Relaxed structures from a DFT study of the coincidence interface of tetragonal MoSi2(110) with O-terminated α-quartz SiO2(0001)

They can include metastable forms and reference structures, such as a clean host or a free molecule. Learned potentials proposed many of the starting structures, and made any amorphous part.

A slab (Mo47O84Si129), relaxed in r2SCAN with the first 48 atoms held:
260
Lattice="13.5521 0 0 6.7438 11.755 0 0 0 35.9689" pbc="T T F"
Si 11.735 5.017 14.949
Si 16.52 6.663 15.194
Si 7.005 3.799 15.308
Si 12.997 10.16 15.272
Si 10.858 0.272 15.409
Si 2.146 1.629 15.429
O 11.549 3.495 15.463
Si 7.978 8.313 15.517
O 16.354 5.294 16.054
O 13.618 8.91 16.09
O 2.365 0.235 16.2
O 11.591 6.006 16.226
O 16.378 7.924 16.171
O 7.434 2.557 16.252
O 6.739 5.064 16.303
O 17.234 10.795 16.415
O 12.468 11.173 16.447
O 7.2 9.367 16.533
O 11.331 1.356 16.563
O 1.94 2.75 16.619
O 8.478 7.139 16.572
Si 11.523 3.014 17.058
Si 16.282 5.297 17.743
Si 13.972 9.064 17.771
Si 16.12 10.508 17.826
Si 7.162 2.565 17.935
Si 11.7 5.409 17.865
Si 7.121 10.484 17.95
Si 7.144 5.148 17.984
Si 9.457 6.569 18.012
Si 11.685 10.558 17.965
Mo 9.457 11.721 18.126
Si 2.705 2.8 18.157
Mo 9.439 3.941 18.232
Mo 13.926 4.008 18.193
Mo 7.139 7.89 18.229
Mo 16.287 7.909 18.167
Mo 18.447 11.67 18.211
Mo 7.171 0.005 18.264
Si 4.974 1.372 18.335
Mo 4.936 3.928 18.311
Si 4.962 6.47 18.344
Si 13.987 6.564 18.273
Mo 11.673 7.933 18.304
Si 9.317 1.348 18.408
Si 9.544 9.224 18.353
Si 18.451 9.164 18.452
Si 13.327 1.708 18.596
O 3.946 3.002 6.394
O 4.9 1.763 6.518
O 13.772 0.681 6.747
O 5.387 7.692 6.74
O 8.979 5.304 6.76
O 11.018 8.46 6.866
O 15.011 11.347 6.985
O 15.098 5.287 7.09
O 7.611 11.214 7.565
Si 4.408 2.525 7.876
O 8.451 6.217 7.97
O 11.445 7.598 8.146
Si 5.117 8.238 8.172
O 17.643 9.612 8.156
Si 13.536 0.579 8.346
O 15.657 4.343 8.267
Si 9.124 4.771 8.282
Si 10.586 8.974 8.341
O 16.278 9.238 8.266
Si 15.351 10.682 8.349
Si 14.629 5.566 8.617
O 5.482 3.362 8.718
O 8.171 3.605 8.846
O 3.43 1.715 8.856
O 9.085 8.913 8.85
O 12.117 0.255 8.973
O 10.548 4.677 8.999
O 6.398 8.869 8.983
O 11.369 10.199 9.043
O 13.149 5.214 9.087
O 4.378 7.211 9.217
O 14.074 10.121 9.21
O 14.319 1.592 9.324
O 16.212 11.618 9.388
O 15.224 6.782 9.481
Si 6.773 3.551 9.665
Si 7.773 8.758 9.776
Si 11.791 5.082 9.94
Si 10.914 0.052 10.034
Si 2.249 1.773 9.95
Si 12.694 10.219 9.996
Si 16.682 7.023 10.189
O 6.624 4.944 10.467
O 7.83 7.352 10.585
O 6.841 2.309 10.692
O 2.319 3.198 10.69
O 11.475 6.465 10.726
O 7.875 9.98 10.85
O 10.843 1.423 10.892
O 12.644 11.573 10.893
O 2.458 0.564 11.013
O 11.993 3.871 11.002
O 3.405 5.656 11.033
O 12.548 8.933 10.971
O 18.011 10.563 11.031
O 16.553 8.286 11.209
Si 7.281 6.08 11.401
Si 6.487 1.093 11.68
Si 2.715 4.376 11.709
Si 12.025 7.617 11.719
Si 11.322 2.638 11.805
Si 8.502 11.1 11.812
Si 17.296 9.484 12
O 8.586 5.444 12.136
O 14.862 4.835 12.372
O 6.13 6.518 12.449
O 7.864 0.699 12.456
O 13.28 7.026 12.544
O 10.001 3.199 12.57
O 5.35 1.593 12.736
O 10.789 8.064 12.687
O 7.257 11.667 12.686
O 12.441 2.072 12.841
O 3.777 3.788 12.769
O 9.651 10.478 12.779
O 16.187 10.289 12.882
O 18.431 8.829 12.975
Si 9.333 4.518 13.214
Si 14.179 5.945 13.319
Si 15.323 11.488 13.523
Si 13.247 0.922 13.628
Si 4.56 2.683 13.627
Si 5.534 7.481 13.592
Si 10.362 9.306 13.627
O 10.545 5.357 13.907
O 15.354 6.733 14.083
O 8.229 4.091 14.315
O 13.208 5.15 14.335
O 11.714 9.807 14.363
O 14.147 10.867 14.43
O 12.175 0.042 14.505
O 9.58 0.61 14.492
O 5.631 3.468 14.548
O 4.426 6.694 14.468
O 6.827 7.839 14.523
O 14.321 1.652 14.599
O 3.461 1.938 14.558
O 9.281 8.846 14.764
Si 10.571 4.591 20.338
Si 3.797 0.654 20.44
Mo 1.568 1.971 20.387
Si 8.337 3.291 20.391
Si 12.815 3.395 20.413
Si 6.066 4.567 20.425
Si 15.077 4.617 20.386
Mo 8.318 5.917 20.436
Si 10.585 7.223 20.426
Si 15.122 7.237 20.405
Si 8.28 8.501 20.428
Si 12.827 8.547 20.404
Si 8.317 11.128 20.385
Si 12.836 11.112 20.397
Si 17.316 11.126 20.378
Si 8.298 0.642 20.499
Mo 6.053 1.975 20.51
Mo 10.6 1.961 20.483
Si 3.815 3.318 20.457
Mo 3.803 5.921 20.503
Mo 12.839 5.934 20.451
Si 6.078 7.206 20.467
Si 17.303 8.512 20.507
Mo 6.064 9.82 20.509
Mo 10.552 9.837 20.52
Mo 15.093 9.821 20.506
Si 12.837 0.567 20.561
Mo 2.673 0.044 22.726
Mo 11.726 0.03 22.738
Si 4.95 1.335 22.695
Si 9.48 1.342 22.684
Si 13.993 1.355 22.704
Si 2.666 2.64 22.684
Si 7.188 2.63 22.718
Si 11.708 2.643 22.726
Mo 4.932 3.94 22.727
Mo 9.454 3.938 22.693
Mo 13.97 3.94 22.688
Si 7.2 5.254 22.683
Si 11.713 5.263 22.669
Si 16.224 5.255 22.718
Si 4.916 6.546 22.699
Si 9.426 6.547 22.661
Si 13.949 6.565 22.652
Mo 7.179 7.865 22.737
Mo 11.699 7.868 22.715
Mo 16.222 7.866 22.737
Si 9.442 9.174 22.698
Si 13.966 9.185 22.686
Si 18.489 9.175 22.719
Si 7.178 10.461 22.736
Si 11.7 10.479 22.729
Si 16.201 10.469 22.696
Mo 7.207 0.03 22.752
Si 8.327 3.301 24.942
Si 10.55 4.597 24.907
Mo 8.314 5.893 24.95
Mo 12.849 5.915 24.938
Si 15.106 7.242 24.915
Si 3.788 0.653 24.962
Si 8.326 0.69 25.015
Si 12.841 0.691 24.97
Mo 1.558 2.001 24.957
Mo 6.053 1.978 24.997
Mo 10.606 2.008 25.006
Si 3.814 3.292 25.02
Si 6.04 4.572 24.973
Si 15.086 4.602 24.977
Mo 3.789 5.887 24.963
Si 6.051 7.197 25.007
Si 10.585 7.221 24.953
Si 8.31 8.483 24.986
Si 12.82 8.523 24.975
Si 17.38 8.527 24.989
Mo 6.033 9.819 25.006
Mo 10.561 9.815 24.965
Mo 15.089 9.839 24.985
Si 8.298 11.119 24.99
Si 12.834 11.14 25.036
Si 17.358 11.136 24.982
Si 12.82 3.308 25.064
Si 11.64 5.238 27.045
Si 13.938 1.541 27.113
Mo 9.477 3.974 27.13
Si 14.001 6.665 27.135
Mo 16.26 7.974 27.125
Mo 7.21 0.069 27.229
Mo 11.776 0.08 27.197
Si 4.886 1.171 27.218
Si 2.691 2.459 27.231
Si 7.239 2.667 27.168
Mo 13.954 4.071 27.234
Si 7.129 5.188 27.176
Si 9.481 6.592 27.21
Mo 7.158 7.761 27.171
Mo 11.738 7.812 27.164
Si 9.495 9.119 27.242
Si 7.188 10.228 27.237
Si 16.231 10.663 27.187
Mo 9.333 11.716 27.176
Si 9.524 1.411 27.326
Mo 4.922 3.869 27.263
Si 16.255 5.46 27.253
Si 4.915 6.536 27.285
Si 13.96 9.248 27.262
Si 11.614 10.4 27.269
Mo 18.412 9.172 27.575
Mo 11.707 2.698 27.658
Si 0.407 0.091 28.935
Si 2.636 3.945 28.972
Si 12.787 5.803 29.009
Si 6.008 2.065 29.056
Si 8.335 5.811 29.072
Si 15.581 9.417 29.135

A slab (Mo47O84Si129, net moment 1.9 μB), relaxed in r2SCAN with the first 48 atoms held:
260
Lattice="13.5521 0 0 6.7438 11.755 0 0 0 35.9689" pbc="T T F"
Si 11.735 5.017 14.949
Si 16.52 6.663 15.194
Si 7.005 3.799 15.308
Si 12.997 10.16 15.272
Si 10.858 0.272 15.409
Si 2.146 1.629 15.429
O 11.549 3.495 15.463
Si 7.978 8.313 15.517
O 16.354 5.294 16.054
O 13.618 8.91 16.09
O 2.365 0.235 16.2
O 11.591 6.006 16.226
O 16.378 7.924 16.171
O 7.434 2.557 16.252
O 6.739 5.064 16.303
O 17.234 10.795 16.415
O 12.468 11.173 16.447
O 7.2 9.367 16.533
O 11.331 1.356 16.563
O 1.94 2.75 16.619
O 8.478 7.139 16.572
Si 11.523 3.014 17.058
Si 16.282 5.297 17.743
Si 13.972 9.064 17.771
Si 16.12 10.508 17.826
Si 7.162 2.565 17.935
Si 11.7 5.409 17.865
Si 7.121 10.484 17.95
Si 7.144 5.148 17.984
Si 9.457 6.569 18.012
Si 11.685 10.558 17.965
Mo 9.457 11.721 18.126
Si 2.705 2.8 18.157
Mo 9.439 3.941 18.232
Mo 13.926 4.008 18.193
Mo 7.139 7.89 18.229
Mo 16.287 7.909 18.167
Mo 18.447 11.67 18.211
Mo 7.171 0.005 18.264
Si 4.974 1.372 18.335
Mo 4.936 3.928 18.311
Si 4.962 6.47 18.344
Si 13.987 6.564 18.273
Mo 11.673 7.933 18.304
Si 9.317 1.348 18.408
Si 9.544 9.224 18.353
Si 18.451 9.164 18.452
Si 13.327 1.708 18.596
O 4.052 2.915 6.381
O 5.012 1.658 6.593
O 13.781 0.62 6.747
O 5.435 7.733 6.733
O 8.916 5.31 6.772
O 11.014 8.509 6.844
O 15.13 11.373 6.988
O 15.065 5.366 7.06
O 7.629 11.165 7.596
Si 4.44 2.463 7.883
O 17.596 9.539 7.95
O 8.362 6.201 7.999
O 11.455 7.615 8.112
O 15.63 4.371 8.194
Si 5.094 8.259 8.215
Si 13.544 0.541 8.344
Si 9.083 4.774 8.288
Si 10.579 8.973 8.332
O 16.235 9.171 8.309
Si 15.379 10.632 8.365
Si 14.599 5.571 8.599
O 3.406 1.696 8.841
O 5.461 3.331 8.769
O 8.158 3.58 8.848
O 9.076 8.881 8.839
O 12.117 0.204 8.958
O 10.512 4.702 8.998
O 6.396 8.832 8.991
O 13.122 5.201 9.061
O 14.039 10.124 9.137
O 11.341 10.192 9.069
O 4.345 7.205 9.194
O 14.301 1.572 9.323
O 16.223 11.605 9.369
O 15.196 6.762 9.501
Si 6.767 3.548 9.684
Si 7.784 8.755 9.789
Si 2.235 1.774 9.941
Si 11.769 5.092 9.928
Si 10.922 0.046 10.033
Si 12.688 10.222 9.986
Si 16.657 7.012 10.193
O 6.633 4.969 10.442
O 2.295 3.22 10.643
O 7.832 7.372 10.627
O 6.853 2.339 10.747
O 11.481 6.488 10.7
O 7.874 10.012 10.815
O 10.854 1.422 10.873
O 12.67 11.59 10.857
O 2.451 0.591 11.032
O 11.97 3.883 10.992
O 3.41 5.65 11.026
O 12.586 8.942 10.973
O 17.998 10.542 11.014
O 16.548 8.275 11.21
Si 7.291 6.074 11.411
Si 6.503 1.087 11.691
Si 2.723 4.36 11.695
Si 12.046 7.621 11.71
Si 11.325 2.638 11.799
Si 8.502 11.109 11.81
Si 17.298 9.468 12.004
O 8.599 5.422 12.121
O 7.888 0.671 12.437
O 14.886 4.814 12.392
O 6.138 6.49 12.463
O 13.298 7.005 12.516
O 10.004 3.18 12.573
O 3.806 3.737 12.71
O 10.81 8.067 12.677
O 7.253 11.652 12.69
O 5.37 1.545 12.767
O 12.454 2.069 12.818
O 9.654 10.465 12.757
O 16.2 10.272 12.893
O 18.447 8.812 12.954
Si 9.338 4.504 13.215
Si 14.189 5.934 13.318
Si 15.331 11.474 13.527
Si 13.249 0.922 13.625
Si 4.572 2.662 13.623
Si 5.54 7.467 13.595
Si 10.366 9.303 13.622
O 10.549 5.35 13.898
O 15.356 6.735 14.078
O 8.23 4.089 14.312
O 13.206 5.15 14.328
O 11.713 9.811 14.359
O 14.145 10.862 14.42
O 12.171 0.048 14.496
O 9.58 0.606 14.488
O 5.636 3.47 14.532
O 4.424 6.689 14.462
O 6.827 7.838 14.521
O 14.326 1.653 14.588
O 3.459 1.943 14.553
O 9.277 8.837 14.746
Si 10.572 4.591 20.339
Si 3.797 0.653 20.44
Mo 1.568 1.97 20.386
Si 8.337 3.291 20.391
Si 12.816 3.395 20.413
Si 6.066 4.567 20.424
Si 15.077 4.617 20.386
Mo 8.319 5.917 20.436
Si 10.586 7.223 20.426
Si 15.123 7.237 20.405
Si 8.28 8.502 20.429
Si 12.827 8.547 20.404
Si 8.318 11.127 20.386
Si 12.836 11.111 20.397
Si 17.316 11.126 20.378
Si 8.298 0.642 20.499
Mo 6.053 1.974 20.51
Mo 10.6 1.961 20.483
Si 3.815 3.317 20.456
Mo 3.803 5.921 20.502
Mo 12.839 5.933 20.45
Si 6.078 7.206 20.467
Si 17.304 8.513 20.507
Mo 6.065 9.82 20.51
Mo 10.552 9.837 20.521
Mo 15.093 9.821 20.505
Si 12.838 0.566 20.56
Mo 2.673 0.043 22.727
Mo 11.726 0.029 22.736
Si 4.95 1.333 22.696
Si 9.48 1.343 22.686
Si 13.994 1.355 22.703
Si 2.666 2.639 22.685
Si 7.189 2.629 22.718
Si 11.709 2.644 22.724
Mo 4.932 3.94 22.725
Mo 9.454 3.94 22.692
Mo 13.97 3.94 22.687
Si 7.201 5.255 22.68
Si 11.714 5.262 22.669
Si 16.224 5.254 22.716
Si 4.916 6.547 22.7
Si 9.427 6.548 22.661
Si 13.949 6.564 22.651
Mo 7.18 7.864 22.739
Mo 11.7 7.868 22.716
Mo 16.222 7.866 22.735
Si 9.442 9.174 22.7
Si 13.966 9.185 22.686
Si 18.49 9.175 22.719
Si 7.179 10.46 22.741
Si 11.7 10.478 22.731
Si 16.201 10.468 22.696
Mo 7.207 0.029 22.751
Si 8.328 3.302 24.942
Si 10.551 4.596 24.906
Mo 8.314 5.893 24.95
Mo 12.851 5.915 24.939
Si 10.589 7.222 24.95
Si 15.106 7.241 24.908
Si 3.788 0.651 24.965
Si 8.327 0.69 25.015
Si 12.842 0.689 24.964
Mo 1.558 2 24.957
Mo 6.054 1.977 24.995
Mo 10.604 2.013 24.999
Si 3.813 3.29 25.02
Si 6.038 4.571 24.966
Si 15.086 4.6 24.973
Mo 3.789 5.886 24.961
Si 6.053 7.2 25.01
Si 8.31 8.483 24.993
Si 12.824 8.523 24.981
Si 17.387 8.53 24.99
Mo 6.037 9.816 25.005
Mo 10.562 9.813 24.968
Mo 15.09 9.837 24.984
Si 8.296 11.117 24.998
Si 12.837 11.138 25.039
Si 17.36 11.137 24.974
Si 12.818 3.306 25.067
Si 11.646 5.229 27.043
Si 13.924 1.542 27.106
Mo 9.473 3.98 27.136
Si 14.009 6.668 27.135
Mo 16.274 7.969 27.113
Mo 7.213 0.071 27.23
Mo 11.77 0.084 27.169
Si 4.886 1.171 27.215
Si 2.687 2.455 27.232
Si 7.24 2.662 27.164
Mo 13.956 4.071 27.234
Si 7.124 5.181 27.159
Si 16.26 5.457 27.249
Si 9.49 6.594 27.19
Mo 7.162 7.748 27.189
Mo 11.743 7.811 27.169
Si 9.496 9.121 27.245
Si 7.166 10.225 27.239
Si 16.245 10.664 27.174
Mo 9.334 11.712 27.181
Si 9.533 1.415 27.314
Mo 4.922 3.865 27.259
Si 4.917 6.543 27.273
Si 13.986 9.247 27.291
Si 11.621 10.398 27.267
Mo 11.715 2.701 27.698
Mo 18.389 9.166 27.674
Si 0.404 0.097 28.927
Si 2.642 3.943 28.97
Si 8.336 5.814 29.046
Si 12.783 5.815 29.003
Si 6.014 2.06 29.053
Si 15.659 9.418 29.14

A slab (Mo47O84Si129), relaxed in r2SCAN with the first 48 atoms held:
260
Lattice="13.5521 0 0 6.7438 11.755 0 0 0 33.8621" pbc="T T F"
Si 11.735 5.017 17.269
Si 16.52 6.663 17.514
Si 7.005 3.799 17.628
Si 12.997 10.16 17.591
Si 10.858 0.272 17.728
Si 2.146 1.629 17.749
O 11.549 3.495 17.782
Si 7.978 8.313 17.837
O 16.354 5.294 18.374
O 13.618 8.91 18.409
O 2.365 0.235 18.519
O 11.591 6.006 18.545
O 16.378 7.924 18.491
O 7.434 2.557 18.572
O 6.739 5.064 18.623
O 17.234 10.795 18.735
O 12.468 11.173 18.767
O 11.331 1.356 18.883
O 1.94 2.75 18.939
O 8.478 7.139 18.892
O 7.2 9.367 18.852
Si 11.523 3.014 19.377
Si 16.282 5.297 20.062
Si 13.972 9.064 20.091
Si 16.12 10.508 20.146
Si 11.7 5.409 20.184
Si 7.162 2.565 20.254
Si 7.144 5.148 20.303
Si 9.457 6.569 20.331
Si 7.121 10.484 20.269
Si 11.685 10.558 20.284
Mo 9.457 11.721 20.445
Si 2.705 2.8 20.476
Mo 13.926 4.008 20.513
Mo 7.139 7.89 20.549
Mo 16.287 7.909 20.486
Mo 18.447 11.67 20.531
Mo 7.171 0.005 20.584
Mo 4.936 3.928 20.63
Mo 9.439 3.941 20.551
Si 13.987 6.564 20.593
Mo 11.673 7.933 20.624
Si 9.317 1.348 20.728
Si 4.974 1.372 20.655
Si 4.962 6.47 20.663
Si 9.544 9.224 20.672
Si 18.451 9.164 20.772
Si 13.327 1.708 20.915
Si 5.468 1.728 5.904
Mo 18.861 11.333 6.123
Si 0.878 0.801 6.208
Si 13.87 6.175 6.33
Si 16.46 10.519 6.276
Mo 9.565 10.966 6.342
Si 3.059 1.688 6.424
Si 8.305 5.182 6.41
Si 16.181 5.469 6.374
Mo 7.555 0.574 6.512
Si 10.123 1.137 6.467
Mo 12.181 8.072 6.533
Si 9.47 8.249 6.488
Si 12.129 10.945 6.479
Mo 14.749 3.469 6.602
Mo 7.143 7.355 6.593
Si 7.379 9.805 6.569
Si 14.201 9.774 6.597
Si 4.78 6.391 6.655
Mo 15.985 8.003 6.653
Mo 4.355 3.712 6.796
Si 10.804 5.976 6.768
Si 6.899 3.232 6.945
Si 12.48 4.154 6.908
Mo 18.518 8.961 7.046
Mo 10.164 3.646 7.243
Mo 12.401 1.772 7.423
Si 9.006 11.029 8.587
Si 6.858 0.788 8.705
Si 15.717 3.922 8.665
Si 7.4 6.537 8.761
Si 12.4 7.677 8.783
Si 16.518 8.759 8.775
O 3.735 3.377 9.055
O 9.746 3.567 9.108
O 12.678 1.534 9.274
O 18.159 8.756 9.31
O 5.462 1.348 9.357
O 13.617 6.893 9.528
O 9.999 10.282 9.603
O 7.767 11.475 9.569
O 8.568 5.863 9.689
O 6.158 6.605 9.848
O 15.759 9.7 9.835
O 15.342 4.883 9.928
O 7.673 0.272 10.012
O 11.399 8.037 10.018
Si 4.592 2.459 10.14
Si 9.29 4.537 10.307
Si 13.54 0.707 10.358
Si 5.445 7.907 10.478
Si 14.352 5.974 10.632
Si 10.552 9.245 10.682
Si 15.259 10.898 10.8
O 5.586 3.424 10.952
O 3.529 1.709 11.095
O 6.607 8.831 11.131
O 8.233 3.699 11.209
O 10.565 4.98 11.191
O 14.455 1.702 11.267
O 19.232 11.712 11.341
O 13.222 5.21 11.481
O 4.337 7.42 11.527
O 9.293 8.606 11.452
O 16.554 11.576 11.45
O 15.275 6.936 11.558
O 11.558 10.124 11.574
O 14.258 10.231 11.869
Si 6.829 3.556 11.987
Si 2.274 1.781 12.128
Si 11.785 5.163 12.23
Si 7.854 8.683 12.179
Si 17.921 11.731 12.296
Si 16.617 7.07 12.463
Si 12.808 10.221 12.584
O 6.876 2.245 12.926
O 2.335 3.198 12.886
O 6.564 4.883 12.851
O 11.535 6.563 13.008
O 7.657 7.304 12.967
O 11.038 1.38 13.081
O 2.361 0.546 13.17
O 11.876 3.905 13.239
O 3.318 5.659 13.2
O 7.869 9.949 13.17
O 18.041 10.467 13.301
O 12.624 11.585 13.406
O 16.473 8.298 13.506
O 12.753 8.923 13.513
Si 7.249 5.992 13.797
Si 2.676 4.37 13.945
Si 6.519 1.155 14.061
Si 11.337 2.625 14.066
Si 12.04 7.616 14.125
Si 8.479 11.122 14.097
Si 17.282 9.456 14.319
O 8.61 5.384 14.426
O 14.832 4.81 14.629
O 7.914 0.759 14.788
O 9.983 3.112 14.823
O 6.112 6.396 14.858
O 7.231 11.704 14.942
O 3.761 3.829 15.005
O 13.214 6.936 14.969
O 10.747 8.109 14.978
O 5.388 1.722 15.058
O 12.47 2.117 15.107
O 9.652 10.536 15.057
O 18.414 8.75 15.242
O 16.21 10.326 15.165
Si 9.35 4.443 15.514
Si 14.187 5.873 15.671
Si 13.242 0.954 15.927
Si 4.536 2.77 15.948
Si 5.537 7.442 15.943
Si 10.344 9.355 15.941
Si 15.329 11.5 15.854
O 10.578 5.296 16.161
O 15.395 6.681 16.349
O 8.226 4.042 16.597
O 13.241 5.074 16.694
O 11.709 9.827 16.66
O 14.128 10.849 16.691
O 12.149 0.073 16.766
O 9.573 0.613 16.819
O 3.432 1.985 16.829
O 4.434 6.681 16.816
O 6.839 7.86 16.811
O 14.331 1.65 16.888
O 5.604 3.548 16.865
O 9.252 8.88 17.045
Mo 1.566 1.971 22.703
Si 8.336 3.29 22.713
Si 12.812 3.396 22.725
Si 6.072 4.571 22.738
Si 10.574 4.594 22.657
Si 15.081 4.618 22.699
Mo 8.317 5.92 22.748
Si 10.583 7.22 22.745
Si 15.117 7.234 22.724
Si 8.286 8.507 22.745
Si 12.829 8.547 22.726
Si 8.318 11.127 22.701
Si 12.833 11.108 22.713
Si 17.315 11.122 22.699
Si 8.303 0.643 22.813
Si 3.8 0.655 22.752
Mo 6.058 1.978 22.824
Mo 10.601 1.964 22.792
Si 3.812 3.315 22.775
Mo 3.799 5.921 22.82
Mo 12.836 5.935 22.768
Si 6.073 7.204 22.786
Si 17.306 8.512 22.833
Mo 6.067 9.814 22.828
Mo 10.556 9.837 22.834
Mo 15.092 9.817 22.825
Si 12.848 0.564 22.878
Mo 2.674 0.043 25.017
Mo 7.204 0.029 25.04
Mo 11.722 0.024 25.033
Si 4.956 1.338 25.03
Si 9.483 1.341 25.015
Si 13.998 1.351 25.044
Si 2.659 2.632 25.028
Si 11.701 2.636 25.033
Mo 4.934 3.945 25.019
Mo 9.458 3.946 24.988
Mo 13.968 3.939 24.972
Si 7.212 5.259 25.019
Si 11.715 5.265 25.017
Si 16.23 5.256 25.05
Si 4.911 6.544 25.04
Si 9.427 6.547 25.004
Si 13.941 6.557 25.01
Mo 7.183 7.861 25.034
Mo 11.696 7.866 25.011
Si 9.45 9.182 25.035
Si 13.967 9.18 25.026
Si 16.195 10.46 25.04
Si 7.19 2.636 25.053
Mo 16.215 7.855 25.051
Si 18.487 9.178 25.064
Si 7.175 10.462 25.076
Si 11.686 10.473 25.062
Mo 1.548 2.003 27.195
Mo 6.073 1.991 27.208
Mo 10.592 1.994 27.192
Si 12.872 3.314 27.248
Si 10.551 4.584 27.248
Mo 3.797 5.895 27.209
Mo 8.326 5.899 27.186
Mo 12.83 5.897 27.183
Mo 6.051 9.823 27.222
Mo 10.562 9.826 27.21
Mo 15.079 9.821 27.211
Si 3.783 0.67 27.263
Si 8.311 0.666 27.269
Si 12.821 0.665 27.278
Si 3.838 3.305 27.271
Si 8.368 3.313 27.258
Si 6.037 4.586 27.267
Si 15.057 4.584 27.261
Si 6.09 7.223 27.283
Si 10.599 7.227 27.253
Si 15.107 7.222 27.28
Si 8.284 8.495 27.28
Si 12.794 8.495 27.263
Si 17.312 8.492 27.295
Si 12.853 11.15 27.296
Si 8.34 11.159 27.29
Si 17.364 11.151 27.296
